Relaxed structures from a DFT study of Al(N(CH3)2)(CH3) adsorbed on W(110)

They can include metastable forms and reference structures, such as a clean host or a free molecule. Learned potentials proposed many of the starting structures, and made any amorphous part.

A slab (AlC3H9NW64), relaxed in rev-vdW-DF2 with the first 32 atoms held:
78
Lattice="10.9878 0 0 -3.6626 10.3594 0 0 0 25" pbc="T T F"
W 0 0 6
W 2.747 0 6
W 5.494 0 6
W 8.241 0 6
W -0.916 2.59 6
W 1.831 2.59 6
W 4.578 2.59 6
W 7.325 2.59 6
W -1.831 5.18 6
W 0.916 5.18 6
W 3.663 5.18 6
W 6.41 5.18 6
W -2.747 7.769 6
W 0 7.769 6
W 2.747 7.769 6
W 5.494 7.769 6
W 0.916 1.295 8.243
W 3.663 1.295 8.243
W 6.41 1.295 8.243
W 9.156 1.295 8.243
W 0 3.885 8.243
W 2.747 3.885 8.243
W 5.494 3.885 8.243
W 8.241 3.885 8.243
W -0.916 6.475 8.243
W 1.831 6.475 8.243
W 4.578 6.475 8.243
W 7.325 6.475 8.243
W -1.831 9.064 8.243
W 0.916 9.064 8.243
W 3.663 9.064 8.243
W 6.41 9.064 8.243
W 0 0 10.486
W 5.492 0.002 10.483
W 8.242 0.001 10.491
W -0.911 2.588 10.49
W 1.838 2.583 10.489
W 4.58 2.596 10.486
W 7.335 2.603 10.467
W -1.83 5.182 10.488
W 0.918 5.174 10.488
W 3.662 5.181 10.485
W 6.408 5.184 10.489
W -0.002 7.767 10.485
W 2.731 7.781 10.499
W 5.486 7.773 10.488
W 8.235 7.769 10.487
W -0.901 10.347 10.498
W 8.231 3.87 12.648
W 1.832 6.444 12.644
W -0.93 6.452 12.63
W -1.855 9.06 12.642
W 0.931 1.295 12.659
W 3.687 1.305 12.68
W 6.431 1.316 12.659
W 9.165 1.289 12.665
W -0.001 3.873 12.66
W 2.749 3.877 12.656
W 5.482 3.887 12.66
W 4.574 6.489 12.653
W 7.317 6.472 12.657
W 3.665 9.095 12.675
W 6.404 9.065 12.655
W 0.891 9.022 12.811
Al 5.445 0.291 14.9
N 0.886 8.925 15.034
H -1.058 9.756 15.298
H 1.333 6.869 15.409
H 2.756 7.952 15.369
H -0.959 7.985 15.546
C 1.704 7.882 15.684
C -0.431 8.945 15.702
H 6.404 1.946 16.623
C 5.836 1.008 16.691
H 1.649 7.976 16.784
H -0.311 9.103 16.791
H 4.897 1.214 17.232
H 6.422 0.288 17.285

A slab (AlC3H9NW64), relaxed in rev-vdW-DF2 with the first 32 atoms held:
78
Lattice="10.9878 0 0 -3.6626 10.3594 0 0 0 25" pbc="T T F"
W 0 0 6
W 2.747 0 6
W 5.494 0 6
W 8.241 0 6
W -0.916 2.59 6
W 1.831 2.59 6
W 4.578 2.59 6
W 7.325 2.59 6
W -1.831 5.18 6
W 0.916 5.18 6
W 3.663 5.18 6
W 6.41 5.18 6
W -2.747 7.769 6
W 0 7.769 6
W 2.747 7.769 6
W 5.494 7.769 6
W 0.916 1.295 8.243
W 3.663 1.295 8.243
W 6.41 1.295 8.243
W 9.156 1.295 8.243
W 0 3.885 8.243
W 2.747 3.885 8.243
W 5.494 3.885 8.243
W 8.241 3.885 8.243
W -0.916 6.475 8.243
W 1.831 6.475 8.243
W 4.578 6.475 8.243
W 7.325 6.475 8.243
W -1.831 9.064 8.243
W 0.916 9.064 8.243
W 3.663 9.064 8.243
W 6.41 9.064 8.243
W 2.73 0.009 10.498
W 5.486 0.004 10.489
W 8.235 0.001 10.488
W -0.899 2.579 10.499
W 1.834 2.589 10.483
W 4.584 2.594 10.485
W 7.327 2.591 10.484
W -1.826 5.173 10.488
W 0.917 5.18 10.492
W 3.672 5.193 10.467
W 6.415 5.18 10.489
W -2.745 7.764 10.487
W 0 7.77 10.486
W 2.744 7.774 10.49
W 5.495 7.772 10.488
W 7.323 10.356 10.484
W 9.127 1.286 12.643
W 4.568 6.461 12.648
W -1.827 9.042 12.642
W 6.393 9.045 12.631
W 3.665 1.32 12.679
W 6.401 1.293 12.656
W 0.027 3.898 12.674
W 2.758 3.912 12.66
W 5.5 3.874 12.659
W 8.255 3.885 12.652
W -0.914 6.471 12.655
W 1.823 6.48 12.666
W 7.325 6.467 12.657
W 0.911 9.079 12.659
W 3.652 9.059 12.66
W 0.884 1.26 12.811
Al 2.163 2.605 14.9
N 0.783 1.235 15.032
H -1.519 9.976 15.294
H 9.672 1.057 15.402
H -0.699 2.735 15.365
H -3.242 9.558 15.554
C -0.457 1.709 15.679
C -2.475 10.343 15.703
H 3.459 4.007 16.627
C 2.742 3.177 16.693
H 1.312 0.148 16.79
H -0.353 1.683 16.779
H 3.233 2.341 17.218
H 1.885 3.506 17.302

A slab (AlC3H9NW64), relaxed in rev-vdW-DF2 with the first 32 atoms held:
78
Lattice="10.9878 0 0 -3.6626 10.3594 0 0 0 25" pbc="T T F"
W 0 0 6
W 2.747 0 6
W 5.494 0 6
W 8.241 0 6
W -0.916 2.59 6
W 1.831 2.59 6
W 4.578 2.59 6
W 7.325 2.59 6
W -1.831 5.18 6
W 0.916 5.18 6
W 3.663 5.18 6
W 6.41 5.18 6
W -2.747 7.769 6
W 0 7.769 6
W 2.747 7.769 6
W 5.494 7.769 6
W 0.916 1.295 8.243
W 3.663 1.295 8.243
W 6.41 1.295 8.243
W 9.156 1.295 8.243
W 0 3.885 8.243
W 2.747 3.885 8.243
W 5.494 3.885 8.243
W 8.241 3.885 8.243
W -0.916 6.475 8.243
W 1.831 6.475 8.243
W 4.578 6.475 8.243
W 7.325 6.475 8.243
W -1.831 9.064 8.243
W 0.916 9.064 8.243
W 3.663 9.064 8.243
W 6.41 9.064 8.243
W 0.003 0.002 10.49
W 2.759 0.01 10.463
W 5.5 0 10.484
W -0.918 2.593 10.489
W 1.829 2.594 10.491
W 4.579 2.589 10.488
W 7.327 2.584 10.484
W -1.831 5.18 10.489
W 0.908 5.185 10.496
W 3.658 5.181 10.491
W 6.405 5.165 10.463
W 0 7.769 10.489
W 2.743 7.77 10.488
W 5.493 7.766 10.49
W 8.223 7.782 10.493
W 4.6 10.344 10.504
W 3.66 1.282 12.643
W 9.157 1.313 12.646
W 5.505 3.892 12.643
W 7.293 6.427 12.633
W -1.798 9.111 12.632
W 3.645 9.057 12.646
W 0.914 1.311 12.651
W 6.408 1.296 12.658
W -0.002 3.898 12.662
W 2.748 3.884 12.663
W 8.248 3.881 12.663
W -0.935 6.489 12.692
W 1.818 6.472 12.662
W 4.562 6.47 12.651
W 0.921 9.058 12.662
W 6.406 9.066 12.856
Al 8.035 7.918 14.825
N 6.392 9.071 15.035
H 0.25 0.453 15.361
H 5.159 7.364 15.354
H 9.482 0.688 15.611
H 4.338 8.933 15.608
C 5.292 8.385 15.743
C 6.66 10.338 15.747
H -1.373 6.874 16.56
C -2.298 7.464 16.625
H 5.508 8.329 16.826
H 6.783 10.152 16.829
H 7.944 6.87 17.177
H -2.083 8.373 17.208

A slab (AlC3H9NW64), relaxed in rev-vdW-DF2 with the first 32 atoms held:
78
Lattice="10.9878 0 0 -3.6626 10.3594 0 0 0 25" pbc="T T F"
W 0 0 6
W 2.747 0 6
W 5.494 0 6
W 8.241 0 6
W -0.916 2.59 6
W 1.831 2.59 6
W 4.578 2.59 6
W 7.325 2.59 6
W -1.831 5.18 6
W 0.916 5.18 6
W 3.663 5.18 6
W 6.41 5.18 6
W -2.747 7.769 6
W 0 7.769 6
W 2.747 7.769 6
W 5.494 7.769 6
W 0.916 1.295 8.243
W 3.663 1.295 8.243
W 6.41 1.295 8.243
W 9.156 1.295 8.243
W 0 3.885 8.243
W 2.747 3.885 8.243
W 5.494 3.885 8.243
W 8.241 3.885 8.243
W -0.916 6.475 8.243
W 1.831 6.475 8.243
W 4.578 6.475 8.243
W 7.325 6.475 8.243
W -1.831 9.064 8.243
W 0.916 9.064 8.243
W 3.663 9.064 8.243
W 6.41 9.064 8.243
W 5.478 0.011 10.499
W 8.233 0.003 10.488
W 10.982 -0.001 10.487
W -0.915 2.59 10.486
W 1.846 2.578 10.498
W 4.577 2.592 10.483
W 7.326 2.591 10.491
W -1.826 5.178 10.49
W 0.922 5.173 10.489
W 3.664 5.186 10.486
W 6.419 5.193 10.467
W -2.745 7.771 10.488
W 0.003 7.764 10.488
W 2.747 7.771 10.484
W 5.492 7.774 10.489
W -0.918 10.356 10.485
W 0.893 1.29 12.642
W 7.315 6.46 12.648
W -1.845 9.042 12.63
W 0.916 9.034 12.644
W 6.413 1.325 12.675
W 9.152 1.296 12.655
W 0.016 3.885 12.659
W 2.772 3.895 12.68
W 5.516 3.905 12.659
W 8.249 3.878 12.665
W -0.916 6.463 12.66
W 1.833 6.466 12.656
W 4.567 6.477 12.659
W 3.658 9.078 12.653
W 6.401 9.061 12.657
W 3.639 1.252 12.811
Al 4.524 2.884 14.9
N 3.639 1.152 15.034
H 1.686 1.962 15.295
H 5.518 0.198 15.37
H 0.445 9.459 15.408
H 1.805 0.193 15.549
C 4.466 0.117 15.684
C 2.322 1.16 15.702
H 5.458 4.55 16.626
C 4.913 3.598 16.693
H 4.409 0.21 16.784
H 2.44 1.324 16.789
H 3.975 3.776 17.245
H 5.523 2.889 17.275
